Relaxed structures from a DFT study of Si on Pd's site paired with one Pd vacancy in Pd2Si (P-62m)

They can include metastable forms and reference structures, such as a clean host or a free molecule. Learned potentials proposed many of the starting structures, and made any amorphous part.

A periodic cell (Pd70Si37), relaxed in r2SCAN:
107
Lattice="0 -11.2088 0 9.7071 5.6044 0 0 0 14.0048" pbc="T T T"
Pd 4.091 -7.069 0.067
Pd 4.185 -4.173 0.056
Pd 8.599 -3.357 1.603
Pd 8.216 3.588 1.609
Pd 1.877 -7.806 1.701
Si 3.169 -5.603 1.746
Si 9.632 -5.617 1.655
Pd 4.92 -2.046 1.718
Pd 2.548 -0.122 1.708
Si 6.484 -0.029 1.738
Pd 5.333 2.262 1.708
Pd 1.964 -3.425 1.753
Pd 9 -0.165 1.752
Si 6.319 -3.941 2.081
Pd 0.882 -9.808 3.413
Si 3.218 -9.332 3.385
Pd 4.058 -7.101 3.373
Pd 7.786 -5.433 3.367
Pd 4.264 -4.16 3.448
Si 9.692 -1.908 3.43
Pd 0.745 -1.515 3.43
Si 6.476 3.702 3.401
Pd 1.511 -5.625 3.509
Si 3.156 -1.855 3.455
Pd 7.197 -1.714 3.461
Pd 4.761 0.097 3.459
Pd 7.389 1.444 3.46
Si 0.014 -3.777 3.575
Si 6.447 -3.746 4.796
Pd 1.943 -7.868 5.208
Pd 5.757 -5.948 5.218
Si 3.246 -5.673 5.204
Pd 2.047 -3.397 5.181
Pd 8.715 -3.292 5.239
Pd 4.893 -2.031 5.23
Pd 8.965 -0.158 5.204
Pd 2.54 -0.094 5.204
Si 0.002 -0.01 5.197
Si 6.447 0 5.2
Pd 5.257 2.27 5.205
Pd 8.319 3.497 5.185
Pd 1.524 -5.597 6.936
Pd 0.802 -1.529 6.946
Pd 7.363 1.443 6.945
Si 9.706 1.838 6.926
Pd 0.912 -9.804 7.016
Si 0.023 -7.484 7.032
Pd 4.024 -7.132 7.016
Pd 7.96 -5.529 6.969
Pd 4.174 -4.155 6.951
Si 3.19 -1.864 7.028
Pd 7.253 -1.566 6.974
Pd 4.757 0.077 7.001
Si 3.223 1.859 7.005
Si 6.473 3.687 7.028
Si 6.465 -3.749 7.56
Pd 5.766 -5.757 8.743
Si 3.216 -5.613 8.726
Pd 1.996 -3.405 8.719
Pd 5.061 -2.129 8.745
Si 0.011 -0.049 8.74
Si 6.48 0.008 8.73
Pd 9.021 -0.048 8.722
Pd 8.391 3.406 8.714
Pd 1.888 -7.788 8.755
Pd 8.57 -3.359 8.754
Pd 2.538 -0.132 8.768
Pd 5.273 2.236 8.752
Pd 0.883 -9.771 10.52
Si 0.031 -7.47 10.509
Pd 4.079 -7.104 10.5
Pd 1.555 -5.587 10.508
Pd 7.988 -5.588 10.485
Pd 4.142 -4.163 10.494
Si 0.012 -3.78 10.453
Si 6.479 -3.753 10.539
Si 3.206 -1.888 10.521
Pd 0.784 -1.545 10.519
Pd 7.309 -1.522 10.485
Pd 4.769 0.036 10.497
Pd 7.37 1.456 10.504
Si 3.234 1.86 10.526
Si 6.489 3.703 10.491
Pd 1.972 -7.807 12.248
Pd 5.116 -2.178 12.242
Pd 2.546 -0.128 12.22
Pd 9.028 -0.055 12.22
Si 6.473 -0.009 12.235
Pd 5.852 -5.739 12.346
Si 3.285 -5.618 12.27
Pd 8.477 -3.464 12.276
Pd 2.03 -3.399 12.265
Pd 5.261 2.248 12.258
Pd 8.281 3.516 12.34
Si 9.67 5.563 12.278
Si 6.533 -3.819 13.643
Pd 0.91 -9.793 13.94
Si 0.011 -7.493 13.9
Si 3.208 -1.878 13.926
Si 3.259 -9.324 13.996
Pd 1.518 -5.592 13.971
Si 0 -3.751 13.971
Pd 0.788 -1.522 13.993
Pd 7.269 -1.536 13.967
Pd 4.764 0.06 13.96
Pd 7.385 1.411 13.99
Si 6.46 3.707 13.971

A periodic cell (Pd70Si37), relaxed in r2SCAN:
107
Lattice="0 -11.2088 0 9.7071 5.6044 0 0 0 14.0048" pbc="T T T"
Si 3.248 -9.312 0.018
Pd 1.526 -5.618 0.032
Pd 4.138 -4.154 0.025
Si 0.003 -3.784 0.021
Pd 0.77 -1.536 0.028
Pd 7.374 1.424 0.042
Si 6.475 3.694 0.03
Pd 4.098 -7.069 0.066
Pd 7.888 -5.522 0.119
Pd 4.929 -2.074 1.726
Pd 2.556 -0.152 1.738
Pd 1.975 -7.845 1.768
Si 3.249 -5.613 1.777
Pd 2.012 -3.421 1.789
Pd 8.683 -3.3 1.75
Pd 8.992 -0.181 1.775
Si 6.458 -0.046 1.771
Pd 5.307 2.273 1.771
Pd 8.301 3.481 1.806
Si 9.706 5.584 1.781
Si 6.388 -3.919 2.07
Pd 0.944 -9.81 3.501
Si 3.276 -9.283 3.501
Si 0.001 -7.505 3.501
Pd 4.149 -7.026 3.501
Pd 1.53 -5.629 3.501
Pd 7.684 -5.454 3.502
Pd 4.332 -4.178 3.501
Si 0.009 -3.793 3.501
Si 3.199 -1.88 3.501
Pd 7.176 -1.717 3.501
Pd 0.787 -1.535 3.501
Pd 4.75 0.078 3.501
Pd 7.383 1.389 3.5
Si 6.478 3.661 3.501
Si 6.388 -3.919 4.932
Pd 1.976 -7.846 5.234
Si 3.248 -5.613 5.225
Pd 2.012 -3.42 5.212
Pd 8.991 -0.18 5.226
Si 6.458 -0.046 5.231
Pd 5.306 2.273 5.23
Pd 8.302 3.479 5.196
Si 9.706 5.584 5.221
Pd 8.683 -3.299 5.252
Pd 4.93 -2.073 5.276
Pd 2.556 -0.153 5.264
Pd 4.099 -7.069 6.936
Pd 7.886 -5.522 6.881
Pd 0.914 -9.797 7.014
Si 3.248 -9.312 6.984
Pd 1.526 -5.617 6.969
Pd 4.139 -4.154 6.976
Si 0.002 -3.784 6.979
Pd 7.261 -1.552 7.01
Pd 0.77 -1.536 6.974
Pd 4.755 0.078 7.021
Pd 7.374 1.424 6.96
Si 6.475 3.693 6.972
Si 0.017 -7.495 7.051
Si 3.177 -1.865 7.057
Si 6.432 -3.733 7.53
Pd 1.954 -7.82 8.738
Pd 5.764 -5.739 8.734
Si 3.231 -5.631 8.73
Pd 1.947 -3.427 8.738
Pd 8.541 -3.382 8.749
Si 6.469 0.02 8.748
Pd 9.02 -0.047 8.744
Pd 5.283 2.27 8.734
Pd 8.319 3.45 8.707
Si 9.675 5.567 8.726
Pd 5.059 -2.123 8.773
Pd 2.525 -0.138 8.765
Pd 0.879 -9.779 10.503
Si 3.219 -9.336 10.503
Si 0.017 -7.487 10.503
Pd 4.063 -7.107 10.503
Pd 1.534 -5.619 10.504
Pd 7.969 -5.572 10.503
Pd 4.1 -4.147 10.503
Si 0.004 -3.777 10.503
Si 6.446 -3.747 10.503
Si 3.173 -1.873 10.503
Pd 0.761 -1.532 10.503
Pd 7.297 -1.516 10.503
Pd 4.751 0.068 10.503
Pd 7.366 1.454 10.503
Si 6.475 3.705 10.503
Pd 5.059 -2.123 12.233
Pd 2.525 -0.139 12.241
Pd 1.954 -7.82 12.268
Pd 5.764 -5.74 12.272
Si 3.231 -5.632 12.277
Pd 1.948 -3.426 12.268
Pd 8.541 -3.382 12.256
Si 6.469 0.02 12.259
Pd 9.019 -0.047 12.263
Pd 5.283 2.27 12.272
Pd 8.319 3.45 12.299
Si 9.675 5.567 12.28
Si 6.432 -3.733 13.478
Si 3.177 -1.865 13.95
Pd 0.914 -9.796 13.992
Si 0.017 -7.496 13.956
Pd 7.261 -1.553 13.997
Pd 4.755 0.078 13.986

A periodic cell (Pd70Si37), relaxed in r2SCAN:
107
Lattice="0 -11.2088 0 9.7071 5.6044 0 0 0 14.0048" pbc="T T T"
Si 3.264 -1.877 -0.001
Pd 4.785 -0.038 0.032
Si 3.25 1.87 0.044
Pd 4.193 -4.173 0.148
Pd 4.161 -7.02 0.153
Pd 7.785 -5.583 0.247
Pd 8.46 -3.186 1.63
Pd 9.025 -0.222 1.642
Pd 1.826 -7.756 1.735
Si 2.933 -5.583 1.734
Si 5.638 -5.585 1.748
Pd 1.828 -3.421 1.737
Pd 5.429 -2.227 1.697
Si 6.575 -0.07 1.685
Si 0.038 -0.019 1.724
Pd 2.539 -0.001 1.732
Pd 5.322 2.206 1.721
Pd 8.57 3.259 1.724
Pd 7.814 -5.583 3.232
Pd 4.16 -7.019 3.324
Pd 4.136 -4.157 3.348
Si 3.235 -9.338 3.417
Pd 4.771 -0.006 3.415
Pd 0.807 -9.727 3.468
Si 3.227 -1.853 3.484
Pd 0.842 -1.452 3.517
Pd 7.379 1.414 3.485
Si 6.497 3.615 3.536
Pd 1.488 -5.595 3.596
Si 0.009 -3.707 3.61
Si 6.46 -3.631 3.636
Si 9.693 -1.869 3.6
Pd 7.337 -1.447 3.561
Pd 2.11 -7.871 5.178
Si 3.305 -5.616 5.233
Pd 5.793 -5.62 5.239
Si 9.658 -5.586 5.214
Pd 8.374 -3.477 5.223
Pd 2.074 -3.359 5.219
Pd 5.093 -2.176 5.217
Pd 2.556 0.043 5.218
Pd 5.143 2.212 5.175
Pd 8.358 3.485 5.191
Si 6.41 0.022 5.252
Pd 9.004 0 5.303
Pd 0.847 -9.709 6.964
Si 3.221 -9.334 7.017
Pd 4.105 -7.093 7.022
Pd 1.541 -5.616 6.953
Pd 8.001 -5.614 7.039
Pd 4.105 -4.132 7.019
Si 0.006 -3.739 6.984
Si 3.223 -1.862 7.02
Si 9.698 -1.858 6.999
Pd 0.845 -1.483 6.954
Pd 7.297 -1.494 6.982
Pd 4.743 0.025 7.006
Pd 7.313 1.509 6.976
Si 6.472 -7.466 7.062
Si 6.47 -3.749 7.076
Pd 8.465 -3.381 8.735
Pd 5.16 -2.174 8.74
Pd 9.014 0.02 8.748
Pd 1.941 -7.799 8.766
Si 3.196 -5.606 8.763
Pd 5.778 -5.621 8.76
Pd 1.929 -3.409 8.755
Si 0.035 0 8.758
Pd 2.523 0.01 8.769
Si 6.472 0.024 8.759
Pd 5.222 2.197 8.783
Pd 8.478 3.367 8.773
Si 6.468 -3.745 10.434
Pd 4.101 -7.09 10.486
Pd 8.005 -5.583 10.481
Pd 4.11 -4.117 10.486
Si 0.009 -3.727 10.51
Si 3.223 -1.861 10.494
Si 9.69 -1.849 10.465
Pd 7.297 -1.506 10.48
Pd 4.763 -0.016 10.537
Si 3.226 1.86 10.513
Si 6.482 3.732 10.486
Pd 0.82 -9.693 10.556
Pd 1.518 -5.598 10.581
Pd 0.846 -1.475 10.564
Pd 7.344 1.472 10.582
Pd 5.805 -5.653 12.242
Pd 2.125 -7.874 12.314
Si 3.329 -5.604 12.263
Si 9.638 -5.567 12.294
Pd 2.114 -3.347 12.286
Pd 5.299 -2.26 12.346
Pd 8.947 -0.225 12.295
Si 6.464 -0.095 12.3
Pd 2.559 0.056 12.272
Pd 5.148 2.194 12.309
Pd 8.365 3.49 12.309
Pd 8.339 -3.392 12.364
Pd 1.507 -5.594 13.863
Si 0.004 -3.733 13.878
Si 9.648 -1.877 13.915
Si 6.494 3.609 13.919
Pd 0.833 -9.726 14
Si 6.577 -3.474 13.999
Pd 0.86 -1.465 13.958
Pd 7.379 1.382 13.958

A periodic cell (Pd70Si37), relaxed in r2SCAN:
107
Lattice="0 -11.2088 0 9.7071 5.6044 0 0 0 14.0048" pbc="T T T"
Pd 0.877 -9.751 0.012
Pd 7.307 -1.469 0.004
Pd 4.768 -0.025 0.095
Si 3.267 1.876 0.072
Pd 4.184 -6.992 0.163
Pd 7.845 -5.601 0.223
Pd 4.171 -4.105 0.191
Pd 1.898 -7.787 1.751
Si 2.964 -5.568 1.75
Si 5.689 -5.44 1.75
Pd 1.854 -3.392 1.75
Pd 8.546 -3.274 1.751
Pd 2.532 -0.162 1.75
Si 0.051 -0.025 1.75
Si 6.529 -0.02 1.75
Pd 9.063 -0.026 1.75
Pd 5.291 2.209 1.75
Pd 8.536 3.261 1.75
Pd 4.184 -6.992 3.338
Pd 7.845 -5.601 3.278
Pd 4.171 -4.105 3.31
Pd 4.767 -0.025 3.406
Si 3.267 1.876 3.429
Pd 0.878 -9.752 3.489
Si 3.193 -1.853 3.51
Si 9.699 -1.889 3.548
Pd 7.307 -1.469 3.497
Pd 7.348 1.433 3.54
Pd 1.507 -5.617 3.6
Pd 0.796 -1.48 3.555
Si 9.701 1.857 3.604
Si 6.495 3.638 3.559
Si 6.495 -3.651 3.69
Pd 2.134 -7.879 5.199
Si 3.313 -5.606 5.228
Pd 5.795 -5.573 5.246
Si 9.669 -5.584 5.23
Pd 2.065 -3.382 5.21
Pd 8.442 -3.436 5.214
Pd 5.095 -2.184 5.179
Pd 2.568 -0.011 5.228
Si 6.404 -0.014 5.243
Pd 5.128 2.205 5.193
Pd 8.326 3.491 5.235
Pd 9.004 -0.031 5.29
Pd 1.544 -5.621 6.949
Pd 0.87 -9.717 6.972
Si 3.244 -9.326 7.017
Si 0.001 -7.469 6.99
Pd 4.128 -7.071 7.017
Pd 8.007 -5.581 7.042
Pd 4.099 -4.112 7.015
Si 0.001 -3.759 6.98
Si 3.215 -1.863 7.018
Pd 0.835 -1.5 6.95
Pd 7.296 -1.508 6.973
Pd 4.749 0.006 7.007
Pd 7.314 1.484 6.974
Si 6.467 -3.742 7.076
Si 6.492 3.744 7.068
Pd 1.965 -7.804 8.753
Si 3.205 -5.599 8.753
Pd 5.779 -5.586 8.753
Pd 1.913 -3.421 8.753
Pd 8.501 -3.349 8.753
Pd 5.182 -2.185 8.753
Si 0.043 -0.005 8.753
Pd 2.525 -0.032 8.753
Si 6.483 -0.003 8.753
Pd 9.017 -0.019 8.753
Pd 5.211 2.199 8.753
Pd 8.467 3.373 8.753
Si 6.467 -3.742 10.43
Si 6.492 3.744 10.438
Pd 0.87 -9.717 10.533
Si 3.244 -9.326 10.488
Si 0.001 -7.469 10.515
Pd 4.128 -7.072 10.489
Pd 8.007 -5.581 10.463
Pd 4.099 -4.112 10.491
Si 0.001 -3.759 10.527
Si 3.215 -1.863 10.488
Pd 7.296 -1.508 10.533
Pd 4.749 0.006 10.499
Pd 7.314 1.484 10.532
Pd 1.544 -5.621 10.556
Pd 0.835 -1.5 10.555
Pd 9.004 -0.031 12.216
Pd 2.135 -7.879 12.307
Si 3.313 -5.606 12.277
Pd 5.795 -5.574 12.26
Si 9.669 -5.584 12.275
Pd 2.064 -3.383 12.295
Pd 8.441 -3.436 12.292
Pd 5.096 -2.184 12.326
Pd 2.568 -0.01 12.277
Si 6.404 -0.014 12.263
Pd 5.128 2.205 12.313
Pd 8.326 3.491 12.271
Si 6.495 -3.651 13.816
Pd 1.507 -5.618 13.905
Si 9.701 1.857 13.902
Si 6.495 3.638 13.947
Si 3.192 -1.853 13.995
Si 9.699 -1.889 13.957
Pd 0.796 -1.48 13.951
Pd 7.348 1.433 13.966

A periodic cell (Pd70Si37), relaxed in r2SCAN:
107
Lattice="0 -11.2088 0 9.7071 5.6044 0 0 0 14.0048" pbc="T T T"
Pd 4.138 -4.134 0.005
Pd 4.11 -7.038 0.07
Pd 7.912 -5.533 0.099
Pd 8.655 -3.241 1.623
Pd 8.928 -0.293 1.634
Pd 1.903 -7.794 1.704
Si 3.196 -5.562 1.743
Pd 4.958 -2.055 1.653
Pd 2.567 -0.121 1.71
Si 6.487 -0.069 1.68
Si 0.025 -0.015 1.731
Pd 5.34 2.27 1.71
Pd 8.361 3.438 1.748
Pd 1.991 -3.381 1.768
Si 6.389 -3.896 2.099
Pd 0.92 -9.782 3.445
Si 3.255 -9.316 3.398
Pd 4.069 -7.075 3.364
Pd 7.814 -5.436 3.357
Pd 4.296 -4.139 3.44
Si 9.692 -1.878 3.443
Pd 7.178 -1.718 3.446
Pd 4.777 0.084 3.439
Pd 7.395 1.394 3.45
Si 6.487 3.669 3.407
Pd 1.49 -5.594 3.473
Si 3.202 -1.851 3.465
Pd 0.805 -1.492 3.497
Si 0.008 -3.737 3.581
Si 6.454 -3.75 4.81
Si 0.007 -11.194 5.213
Pd 1.95 -7.831 5.201
Pd 5.766 -5.953 5.207
Si 3.243 -5.657 5.192
Pd 2.068 -3.397 5.194
Pd 8.715 -3.271 5.235
Pd 4.91 -2.025 5.248
Pd 8.972 -0.16 5.205
Pd 2.572 -0.07 5.237
Si 6.449 -0.001 5.204
Pd 5.255 2.265 5.191
Pd 8.325 3.497 5.174
Pd 1.527 -5.588 6.942
Si 0.005 -3.753 6.931
Pd 7.369 1.455 6.939
Pd 0.912 -9.777 7.012
Si 3.231 -9.341 7.007
Si 0.024 -7.464 7.038
Pd 4.029 -7.122 7.016
Pd 7.954 -5.516 6.963
Pd 4.176 -4.151 6.961
Si 3.197 -1.851 7.039
Pd 7.256 -1.551 6.984
Pd 0.803 -1.513 6.951
Pd 4.773 0.092 7.019
Si 6.474 3.696 7.028
Si 6.46 -3.735 7.562
Si 3.208 -5.602 8.734
Pd 1.979 -3.399 8.719
Si 6.487 0.032 8.744
Pd 9.018 -0.03 8.723
Pd 8.374 3.424 8.725
Si 9.704 5.586 8.735
Pd 1.897 -7.781 8.761
Pd 5.764 -5.744 8.754
Pd 8.565 -3.344 8.751
Pd 5.066 -2.112 8.756
Pd 2.54 -0.093 8.762
Pd 5.305 2.261 8.769
Pd 0.871 -9.743 10.527
Si 3.236 -9.336 10.535
Si 0.009 -7.458 10.503
Pd 4.061 -7.092 10.494
Pd 1.521 -5.58 10.517
Pd 7.979 -5.551 10.496
Pd 4.109 -4.122 10.501
Si 0.01 -3.739 10.466
Si 6.452 -3.732 10.538
Si 3.194 -1.856 10.508
Pd 0.785 -1.499 10.497
Pd 7.298 -1.512 10.486
Pd 4.773 0.05 10.521
Pd 7.388 1.441 10.535
Si 6.486 3.71 10.52
Pd 1.966 -3.39 12.24
Pd 2.539 -0.099 12.219
Pd 1.981 -7.792 12.267
Pd 5.778 -5.692 12.273
Si 3.254 -5.608 12.263
Si 9.665 -5.61 12.267
Pd 8.494 -3.321 12.328
Pd 5.202 -2.143 12.285
Pd 8.981 -0.189 12.319
Si 6.506 -0.035 12.286
Pd 5.281 2.279 12.259
Pd 8.345 3.456 12.278
Si 6.479 -3.672 13.614
Si 0.025 -7.482 13.914
Si 3.2 -1.849 13.897
Pd 4.772 0.072 13.949
Pd 0.937 -9.781 13.956
Si 3.272 -9.286 13.994
Pd 1.528 -5.566 13.993
Pd 0.797 -1.515 13.989
Pd 7.381 1.406 13.992
Si 9.698 1.842 13.998
Si 6.487 3.704 13.996

A periodic cell (Pd70Si37), relaxed in r2SCAN:
107
Lattice="0 -11.2088 0 9.7071 5.6044 0 0 0 14.0048" pbc="T T T"
Si 3.254 -9.329 0.036
Si 3.227 -1.869 0.04
Pd 4.756 -0.008 0.047
Pd 4.165 -7.018 0.143
Pd 7.83 -5.586 0.24
Pd 4.143 -4.174 0.155
Pd 1.812 -3.455 1.743
Pd 8.519 3.262 1.723
Si 0.06 -11.163 1.754
Pd 1.845 -7.79 1.766
Si 2.93 -5.621 1.757
Si 5.632 -5.586 1.759
Pd 8.601 -3.234 1.778
Pd 5.277 -2.213 1.794
Pd 2.546 0.02 1.775
Si 6.514 -0.028 1.768
Pd 9.065 -0.036 1.753
Pd 5.271 2.199 1.757
Pd 7.815 -5.609 3.23
Pd 4.165 -7.013 3.375
Pd 4.129 -4.159 3.37
Si 3.215 -1.87 3.438
Pd 0.799 -1.478 3.485
Pd 4.767 -0.031 3.52
Pd 7.347 1.426 3.521
Si 3.257 1.863 3.522
Si 6.488 3.621 3.541
Pd 0.862 -9.745 3.577
Pd 1.501 -5.598 3.629
Si 6.466 -3.637 3.577
Si 9.697 -1.882 3.639
Pd 7.319 -1.453 3.587
Si 9.694 1.868 3.569
Pd 2.102 -7.834 5.22
Si 3.327 -5.555 5.248
Si 9.634 -5.64 5.221
Pd 8.3 -3.521 5.215
Pd 2.122 -3.301 5.209
Pd 2.557 -0.17 5.241
Pd 5.164 2.221 5.215
Pd 8.322 3.481 5.208
Pd 5.817 -5.458 5.254
Si 6.423 0.001 5.273
Pd 9.008 0.022 5.306
Pd 0.857 -9.726 6.91
Pd 1.546 -5.597 6.948
Pd 7.302 -1.503 6.943
Si 0.004 -7.471 6.958
Pd 4.127 -7.065 7.001
Pd 4.11 -4.082 7.01
Si 3.201 -1.854 7.036
Pd 0.804 -1.512 6.984
Pd 4.752 -0.012 6.968
Pd 7.315 1.497 7
Si 9.7 1.845 7.029
Si 3.237 1.869 6.976
Pd 8.009 -5.619 7.064
Si 6.493 -3.751 7.1
Si 6.479 3.742 7.078
Pd 1.95 -7.813 8.734
Si 3.204 -5.608 8.741
Pd 5.771 -5.59 8.747
Pd 8.515 -3.348 8.732
Pd 5.196 -2.185 8.709
Si 0.049 0.022 8.75
Pd 2.523 0.009 8.731
Si 6.472 -0.017 8.734
Pd 5.185 2.192 8.744
Pd 1.929 -3.419 8.752
Pd 9.019 -0.022 8.751
Pd 8.458 3.37 8.777
Si 6.47 -3.744 10.432
Si 6.483 3.742 10.438
Pd 0.858 -9.715 10.549
Si 3.235 -9.333 10.483
Si 0.002 -7.468 10.512
Pd 4.118 -7.075 10.478
Pd 1.543 -5.612 10.545
Pd 8.005 -5.591 10.456
Pd 4.102 -4.112 10.47
Si 3.216 -1.863 10.476
Pd 0.839 -1.494 10.533
Pd 7.301 -1.511 10.514
Pd 4.746 -0.003 10.481
Pd 7.307 1.486 10.517
Si 9.705 1.851 10.511
Si 6.41 -0.009 12.238
Pd 9 -0.019 12.201
Pd 2.115 -7.86 12.287
Si 3.312 -5.596 12.255
Pd 5.801 -5.578 12.252
Si 9.665 -5.609 12.279
Pd 8.388 -3.469 12.287
Pd 2.08 -3.354 12.291
Pd 5.107 -2.198 12.288
Pd 2.562 -0.03 12.258
Pd 5.133 2.202 12.29
Pd 8.363 3.479 12.289
Pd 1.504 -5.615 13.885
Si 6.468 -3.637 13.881
Si 9.702 -1.879 13.918
Si 9.701 1.869 13.905
Si 6.495 3.628 13.93
Pd 0.863 -9.737 13.971
Pd 0.838 -1.463 14.002
Pd 7.33 -1.459 13.974
Pd 7.34 1.422 13.97

A periodic cell (Pd70Si37), relaxed in r2SCAN:
107
Lattice="0 -11.2088 0 9.7071 5.6044 0 0 0 14.0048" pbc="T T T"
Si 3.252 -1.883 0.037
Pd 4.76 -0.01 0.048
Si 3.226 1.858 0.025
Pd 4.13 -7.053 0.116
Pd 4.163 -4.199 0.137
Pd 7.818 -5.625 0.255
Si 2.959 -5.625 1.74
Pd 1.88 -3.411 1.725
Pd 8.602 3.234 1.75
Pd 1.821 -7.777 1.765
Si 5.641 -5.72 1.759
Pd 8.508 -3.295 1.792
Pd 5.306 -2.22 1.755
Si 0.054 0.011 1.764
Si 6.527 -0.001 1.767
Pd 9.058 -0.014 1.76
Pd 2.538 0.067 1.764
Pd 5.295 2.223 1.763
Pd 7.876 -5.629 3.317
Pd 4.168 -4.205 3.327
Pd 4.122 -7.053 3.41
Si 3.262 -1.892 3.447
Si 3.206 -9.35 3.524
Pd 0.873 -1.463 3.52
Pd 4.762 -0.027 3.478
Pd 0.787 -9.722 3.573
Si 0.016 -7.443 3.568
Pd 1.516 -5.552 3.591
Si 0.001 -3.71 3.587
Si 6.521 -3.672 3.568
Pd 7.368 -1.48 3.577
Pd 7.35 1.435 3.552
Si 6.469 3.635 3.642
Pd 1.957 -7.778 5.233
Si 3.293 -5.573 5.249
Si 9.625 -5.594 5.213
Pd 5.806 -5.519 5.247
Pd 2.138 -3.321 5.211
Pd 5.231 -2.297 5.229
Pd 2.554 0.025 5.243
Pd 5.122 2.176 5.22
Pd 8.395 3.457 5.223
Pd 9.033 -0.053 5.304
Si 6.435 -0.039 5.269
Pd 0.796 -9.71 6.908
Si 3.197 -9.348 6.976
Si 6.472 -7.462 7.03
Si 0.028 -7.436 7.029
Pd 4.097 -7.093 6.979
Pd 1.547 -5.557 6.987
Pd 7.999 -5.578 6.992
Si 3.223 -1.872 7.026
Pd 0.848 -1.485 6.957
Pd 7.338 -1.522 6.963
Pd 4.745 -0.021 6.999
Pd 7.314 1.494 6.97
Si 9.702 1.877 7.005
Pd 4.095 -4.129 7.053
Si 6.459 -3.745 7.093
Si 0.023 -11.193 8.727
Pd 1.945 -7.816 8.729
Pd 5.782 -5.649 8.736
Pd 8.464 -3.376 8.712
Pd 5.211 -2.194 8.749
Pd 2.512 0.028 8.74
Si 6.478 0.003 8.741
Pd 9.008 0.009 8.749
Pd 5.187 2.193 8.736
Pd 8.477 3.375 8.741
Si 3.217 -5.628 8.755
Pd 1.949 -3.384 8.775
Si 6.474 -7.469 10.436
Si 6.483 -3.749 10.435
Pd 0.821 -9.707 10.53
Si 3.212 -9.352 10.48
Si 0.001 -7.459 10.51
Pd 4.101 -7.101 10.49
Pd 1.538 -5.601 10.531
Pd 8.002 -5.608 10.453
Pd 4.122 -4.135 10.473
Si 0 -3.732 10.508
Si 3.224 -1.873 10.486
Pd 0.845 -1.475 10.54
Pd 7.319 -1.503 10.513
Pd 4.746 -0.01 10.483
Pd 7.307 1.501 10.518
Si 6.418 -0.009 12.237
Pd 9.005 0.004 12.199
Pd 2.052 -7.848 12.28
Si 3.301 -5.604 12.251
Pd 5.802 -5.624 12.251
Si 9.656 -5.598 12.279
Pd 8.341 -3.493 12.292
Pd 2.101 -3.347 12.281
Pd 5.139 -2.215 12.289
Pd 2.555 0.049 12.257
Pd 5.116 2.181 12.285
Pd 8.386 3.475 12.293
Pd 1.497 -5.596 13.895
Si 0.002 -3.713 13.905
Si 6.488 -3.642 13.94
Si 9.699 -1.87 13.918
Si 6.469 3.622 13.89
Pd 0.817 -9.728 13.992
Pd 0.866 -1.449 13.982
Pd 7.349 -1.444 13.973
Pd 7.343 1.439 13.971

A periodic cell (Pd70Si37), relaxed in r2SCAN:
107
Lattice="0 -11.2088 0 9.7071 5.6044 0 0 0 14.0048" pbc="T T T"
Pd 0.945 -9.805 0.016
Si 3.314 -9.253 0.01
Si 0.039 -7.501 0.002
Pd 1.544 -5.642 0.006
Si 3.188 -1.873 0.018
Pd 0.782 -1.523 0.009
Pd 4.75 0.076 0.025
Pd 7.366 1.425 0.006
Pd 4.283 -4.201 0.082
Si 6.464 3.678 0.06
Pd 7.78 -5.437 0.161
Pd 2.177 -7.878 1.638
Si 6.368 -3.976 1.603
Pd 5.242 2.345 1.643
Si 3.263 -5.668 1.685
Pd 1.98 -3.431 1.728
Pd 8.986 -0.159 1.729
Si 6.463 -0.027 1.74
Pd 8.324 3.46 1.737
Pd 8.697 -3.244 1.772
Pd 4.958 -2.065 1.779
Pd 2.555 -0.175 1.769
Si 0.023 -0.008 1.75
Pd 4.123 -7.039 3.434
Pd 1.538 -5.645 3.442
Pd 7.853 -5.48 3.359
Pd 4.168 -4.156 3.447
Si 0.002 -3.793 3.441
Pd 0.936 -9.768 3.505
Si 3.262 -9.277 3.516
Si 3.181 -1.868 3.538
Pd 7.247 -1.551 3.527
Pd 0.772 -1.529 3.493
Pd 4.755 0.112 3.497
Pd 7.348 1.445 3.46
Si 6.472 3.711 3.465
Si 0.007 -7.48 3.563
Si 6.43 -3.709 4.189
Pd 1.968 -7.811 5.244
Si 3.23 -5.62 5.227
Pd 1.955 -3.435 5.206
Si 6.452 0.036 5.247
Pd 9.018 -0.035 5.228
Pd 5.268 2.282 5.249
Pd 8.305 3.479 5.2
Si 9.685 5.586 5.222
Pd 5.765 -5.753 5.263
Pd 8.578 -3.362 5.263
Pd 5.012 -2.083 5.271
Pd 2.54 -0.133 5.256
Pd 0.897 -9.776 7.013
Si 3.229 -9.33 7.013
Si 0.014 -7.471 7.018
Pd 4.052 -7.095 7.029
Pd 1.525 -5.598 6.992
Pd 7.985 -5.564 7.016
Pd 4.091 -4.128 6.999
Si 0.001 -3.764 6.987
Si 3.178 -1.865 7.022
Pd 0.78 -1.529 6.983
Pd 7.298 -1.501 7.001
Pd 4.752 0.066 7.028
Pd 7.366 1.457 6.991
Si 6.484 3.714 7.028
Si 6.449 -3.738 7.093
Pd 5.757 -5.682 8.748
Pd 1.893 -7.779 8.761
Si 3.195 -5.592 8.777
Pd 1.939 -3.422 8.791
Pd 8.533 -3.362 8.757
Pd 5.094 -2.14 8.755
Pd 2.523 -0.145 8.768
Si 6.489 0.028 8.772
Pd 9.023 -0.002 8.793
Pd 5.292 2.256 8.757
Pd 8.374 3.411 8.784
Si 9.701 5.56 8.777
Si 6.454 -3.728 10.11
Pd 0.913 -9.771 10.503
Si 3.236 -9.328 10.462
Si 0.009 -7.472 10.463
Pd 4.052 -7.102 10.479
Pd 7.95 -5.535 10.543
Si 3.184 -1.879 10.478
Pd 7.268 -1.525 10.523
Pd 4.761 0.081 10.495
Si 6.465 3.717 10.48
Pd 1.539 -5.622 10.598
Pd 4.142 -4.162 10.552
Si -0.001 -3.783 10.62
Pd 0.781 -1.538 10.56
Pd 7.343 1.471 10.587
Pd 2.044 -3.418 12.324
Pd 8.686 -3.303 12.257
Pd 4.925 -2.063 12.256
Pd 2.557 -0.138 12.255
Pd 8.988 -0.13 12.296
Si 0.002 -0.004 12.291
Si 6.432 -0.005 12.289
Pd 8.304 3.511 12.333
Pd 2.138 -7.879 12.366
Pd 5.7 -5.988 12.382
Si 3.281 -5.696 12.358
Pd 5.177 2.305 12.375
Si 6.439 -3.775 12.857
Si 0.006 -3.782 13.979
Pd 7.203 -1.674 14.001
